Relaxed structures: Cmcm ZrGe2(010) on I4/m Zr5Te4(100)

3 cells of ZrGe2(010) on 1 of Zr5Te4(100), with [100] along [001]; the film is strained by +1.6% and −4.3% in the plane and +1.2% along its normal. The learned potential PET-MAD placed the film on the substrate, for up to three pairs of terminations. DFT then relaxed up to 6 Å on each side of the interface, with the rest of the substrate held and the rest of the film rigid, and the same atoms of each slab alone.

The interface (24 Ge, 12 Te and 27 Zr atoms), relaxed in r2SCAN+rVV10:
63
Lattice="3.8696 0 0 0 10.8042 0 0 0 44.8" pbc="T T F"
Te 3.866 10.201 6.522
Zr 1.93 1.252 7.667
Zr 1.932 8.904 8.293
Te 3.866 3.031 8.93
Zr 3.868 10.79 9.608
Te 3.868 7.696 10.107
Zr 1.934 2.08 10.963
Zr 1.934 9.36 11.619
Te 1.934 4.84 11.951
Te 0 0.557 12.611
Zr 0 6.83 12.912
Zr 0 3.342 13.544
Te 1.935 8.443 14.415
Zr 1.935 5.402 14.972
Te 1.935 2.361 15.53
Zr 0 7.462 16.401
Zr 0 3.974 17.032
Te 0 10.247 17.334
Te 1.935 5.945 17.98
Zr 1.934 1.485 18.353
Zr 1.934 8.71 18.906
Te 3.869 3.064 19.929
Zr 3.869 10.786 20.281
Te 3.868 7.71 20.89
Zr 1.933 2.187 22.007
Zr 1.933 9.207 22.467
Te 3.867 0.398 23.101
Ge 1.929 3.865 24.241
Ge 1.929 7.366 24.449
Ge 1.929 0.22 25.316
Zr 3.864 5.6 25.45
Zr 3.864 2.148 25.483
Zr 3.864 9.137 25.482
Ge 1.929 5.629 27.642
Ge 1.929 2.081 27.691
Ge 3.863 3.866 27.709
Ge 3.863 7.399 27.701
Ge 1.929 9.19 27.683
Ge 3.863 0.24 27.75
Zr 1.928 0.231 29.914
Zr 1.928 3.832 29.914
Zr 1.928 7.433 29.914
Ge 3.863 2.032 30.66
Ge 3.863 5.633 30.66
Ge 3.863 9.235 30.66
Ge 3.865 0.232 32.432
Ge 3.865 3.833 32.432
Ge 3.865 7.434 32.432
Zr 1.93 2.032 33.183
Zr 1.93 5.633 33.183
Zr 1.93 9.235 33.183
Ge 3.865 2.031 35.348
Ge 3.865 5.633 35.348
Ge 3.865 9.234 35.348
Ge 1.929 0.23 35.416
Ge 1.929 3.831 35.416
Ge 1.929 7.433 35.416
Zr 3.862 0.23 37.544
Zr 3.862 3.831 37.544
Zr 3.862 7.433 37.544
Ge 1.929 2.03 38.311
Ge 1.929 5.631 38.311
Ge 1.929 9.233 38.311

The strained slab of Cmcm ZrGe2(010) alone (24 Ge and 12 Zr atoms), relaxed in r2SCAN+rVV10:
36
Lattice="3.8696 0 0 0 10.8042 0 0 0 26.88" pbc="T T F"
Ge 1.923 0.197 6.778
Ge 1.923 3.798 6.774
Ge 1.923 7.399 6.774
Zr 3.857 1.999 7.444
Zr 3.857 5.599 7.446
Zr 3.857 9.199 7.444
Ge 1.924 1.997 9.616
Ge 1.924 5.599 9.615
Ge 1.924 9.2 9.616
Ge 3.858 0.197 9.655
Ge 3.858 3.798 9.655
Ge 3.858 7.399 9.655
Zr 1.923 0.197 11.839
Zr 1.923 3.798 11.839
Zr 1.923 7.399 11.839
Ge 3.858 1.998 12.585
Ge 3.858 5.599 12.585
Ge 3.858 9.201 12.585
Ge 3.86 0.198 14.357
Ge 3.86 3.799 14.357
Ge 3.86 7.4 14.357
Zr 1.924 1.998 15.107
Zr 1.924 5.599 15.107
Zr 1.924 9.201 15.107
Ge 1.924 0.196 17.341
Ge 3.86 1.997 17.273
Ge 1.924 3.797 17.341
Ge 3.86 5.598 17.273
Ge 1.924 7.398 17.341
Ge 3.86 9.2 17.273
Zr 3.857 0.196 19.469
Zr 3.857 3.797 19.469
Zr 3.857 7.399 19.469
Ge 1.924 1.996 20.236
Ge 1.924 5.597 20.236
Ge 1.924 9.199 20.236

The interface (24 Ge, 12 Te and 27 Zr atoms), relaxed in r2SCAN+rVV10:
63
Lattice="3.8696 0 0 0 10.8042 0 0 0 44.8" pbc="T T F"
Te 3.866 10.201 6.588
Zr 1.93 1.252 7.733
Zr 1.932 8.904 8.359
Te 3.866 3.031 8.996
Zr 3.868 10.79 9.674
Te 3.868 7.696 10.174
Zr 1.934 2.08 11.029
Zr 1.934 9.36 11.685
Te 1.934 4.84 12.017
Te 0 0.557 12.677
Zr 0 6.83 12.979
Zr 0 3.342 13.61
Te 1.935 8.443 14.481
Zr 1.935 5.402 15.039
Te 1.935 2.361 15.596
Zr 0 7.462 16.467
Zr 0 3.974 17.099
Te 0 10.247 17.4
Te 1.935 5.961 18.07
Zr 1.935 1.463 18.37
Zr 1.935 8.727 19.028
Te 0 3.064 19.893
Zr 0 10.793 20.386
Te 0 7.73 21.08
Zr 1.935 2.316 21.942
Zr 1.935 9.227 22.678
Te 0 0.595 23.167
Ge 1.935 4.306 24.11
Zr 3.869 6.129 24.954
Zr 3.869 2.682 25.181
Ge 1.935 7.994 25.372
Zr 0 9.835 25.477
Ge 1.935 0.869 25.953
Ge 1.935 6.103 27.144
Ge 1.935 2.856 27.358
Ge 1.935 9.751 27.629
Zr 0 0.879 28.329
Zr 0 4.506 28.299
Zr 0 7.943 28.297
Ge 1.936 0.839 30.477
Ge 3.868 2.639 30.514
Ge 1.936 4.44 30.477
Ge 3.868 6.24 30.514
Ge 1.936 8.041 30.477
Ge 3.868 9.842 30.514
Zr 1.934 2.639 32.692
Zr 1.934 6.241 32.692
Zr 1.934 9.842 32.692
Ge 3.869 0.839 33.438
Ge 3.869 4.441 33.438
Ge 3.869 8.042 33.438
Ge 3.864 2.642 35.288
Ge 3.864 6.243 35.288
Ge 3.864 9.845 35.288
Zr 1.93 0.84 35.827
Zr 1.93 4.442 35.827
Zr 1.93 8.043 35.827
Ge 3.866 0.843 38.103
Ge 3.866 4.444 38.103
Ge 3.866 8.046 38.103
Ge 1.934 2.646 38.184
Ge 1.934 6.248 38.184
Ge 1.934 9.849 38.184

The strained slab of Cmcm ZrGe2(010) alone (24 Ge and 12 Zr atoms), relaxed in r2SCAN+rVV10:
36
Lattice="3.8696 0 0 0 10.8042 0 0 0 25.92" pbc="T T F"
Ge 1.937 0.805 6.428
Ge 1.937 4.407 6.428
Ge 1.937 8.008 6.429
Zr 0.003 2.606 6.536
Zr 0.003 6.207 6.537
Zr 0.003 9.809 6.536
Ge 1.939 2.606 8.599
Ge 1.939 6.208 8.599
Ge 1.939 9.809 8.599
Zr 0.004 0.806 9.49
Zr 0.004 4.407 9.49
Zr 0.004 8.009 9.49
Ge 1.94 0.806 11.652
Ge 0.002 2.607 11.689
Ge 1.94 4.408 11.652
Ge 0.002 6.208 11.689
Ge 1.94 8.009 11.652
Ge 0.002 9.809 11.689
Zr 1.938 2.607 13.867
Zr 1.938 6.209 13.867
Zr 1.938 9.81 13.867
Ge 0.004 0.807 14.613
Ge 0.004 4.409 14.613
Ge 0.004 8.01 14.613
Ge 3.869 2.61 16.463
Ge 3.869 6.211 16.463
Ge 3.869 9.812 16.463
Zr 1.934 0.808 17.002
Zr 1.934 4.41 17.002
Zr 1.934 8.011 17.002
Ge 0.001 0.811 19.278
Ge 0.001 4.412 19.278
Ge 0.001 8.013 19.278
Ge 1.938 2.614 19.358
Ge 1.938 6.216 19.358
Ge 1.938 9.817 19.358

The interface (24 Ge, 12 Te and 27 Zr atoms), relaxed in r2SCAN+rVV10:
63
Lattice="3.8696 0 0 0 10.8042 0 0 0 44.8" pbc="T T F"
Te 3.866 10.201 6.607
Zr 1.93 1.252 7.752
Zr 1.932 8.904 8.379
Te 3.866 3.031 9.015
Zr 3.868 10.79 9.694
Te 3.868 7.696 10.193
Zr 1.934 2.08 11.048
Zr 1.934 9.36 11.704
Te 1.934 4.84 12.037
Te 0 0.557 12.697
Zr 0 6.83 12.998
Zr 0 3.342 13.63
Te 1.935 8.443 14.501
Zr 1.935 5.402 15.058
Te 1.935 2.361 15.615
Zr 0 7.462 16.486
Zr 0 3.974 17.118
Te 0 10.247 17.419
Te 1.934 5.972 18.087
Zr 1.928 1.494 18.426
Zr 1.928 8.752 19.114
Te 3.86 3.111 19.925
Zr 3.86 0.014 20.383
Te 3.857 7.816 21.169
Zr 1.921 2.256 21.91
Zr 1.914 9.156 23.032
Te 3.851 0.6 23.194
Ge 1.901 4.552 23.486
Ge 1.904 6.75 24.942
Ge 3.843 8.609 25.143
Ge 3.837 4.51 25.201
Ge 1.893 2.44 25.287
Ge 1.906 10.485 25.522
Zr 3.837 6.581 27.252
Zr 3.836 2.999 27.534
Zr 3.837 10.136 27.604
Ge 1.901 1.181 28.079
Ge 1.901 4.812 28.13
Ge 1.902 8.33 28.129
Ge 1.901 2.978 29.927
Ge 1.901 6.58 29.927
Ge 1.901 10.181 29.927
Zr 3.835 1.177 30.678
Zr 3.835 4.779 30.678
Zr 3.835 8.38 30.678
Ge 1.901 1.176 32.854
Ge 3.833 2.977 32.891
Ge 1.901 4.778 32.854
Ge 3.833 6.578 32.891
Ge 1.901 8.379 32.854
Ge 3.833 10.179 32.891
Zr 1.9 2.977 35.036
Zr 1.9 6.579 35.036
Zr 1.9 10.18 35.036
Ge 3.833 1.177 35.872
Ge 3.833 4.778 35.872
Ge 3.833 8.38 35.872
Zr 1.896 1.172 37.886
Zr 1.896 4.774 37.886
Zr 1.896 8.375 37.886
Ge 3.832 2.972 37.981
Ge 3.832 6.574 37.981
Ge 3.832 10.175 37.981

The strained slab of Cmcm ZrGe2(010) alone (24 Ge and 12 Zr atoms), relaxed in r2SCAN+rVV10:
36
Lattice="3.8696 0 0 0 10.8042 0 0 0 25.92" pbc="T T F"
Ge 1.966 3.313 6.526
Ge 1.966 6.915 6.526
Ge 1.966 10.516 6.526
Ge 0.032 1.514 6.58
Ge 0.032 5.115 6.58
Ge 0.032 8.717 6.58
Zr 0.032 3.314 8.949
Zr 0.032 6.916 8.949
Zr 0.032 10.517 8.949
Ge 1.967 1.513 9.446
Ge 1.967 5.115 9.446
Ge 1.967 8.716 9.446
Ge 1.967 3.316 11.306
Ge 1.967 6.917 11.306
Ge 1.967 10.518 11.306
Zr 0.032 1.514 12.057
Zr 0.032 5.116 12.057
Zr 0.032 8.717 12.057
Ge 1.967 1.514 14.233
Ge 1.967 5.115 14.233
Ge 1.967 8.716 14.233
Ge 0.029 3.314 14.27
Ge 0.029 6.915 14.27
Ge 0.029 10.517 14.27
Zr 1.966 3.314 16.414
Zr 1.966 6.916 16.414
Zr 1.966 10.517 16.414
Ge 0.029 1.514 17.25
Ge 0.029 5.115 17.25
Ge 0.029 8.717 17.25
Zr 1.962 1.509 19.265
Zr 1.962 5.111 19.265
Zr 1.962 8.712 19.265
Ge 0.028 3.31 19.359
Ge 0.028 6.911 19.359
Ge 0.028 10.512 19.359
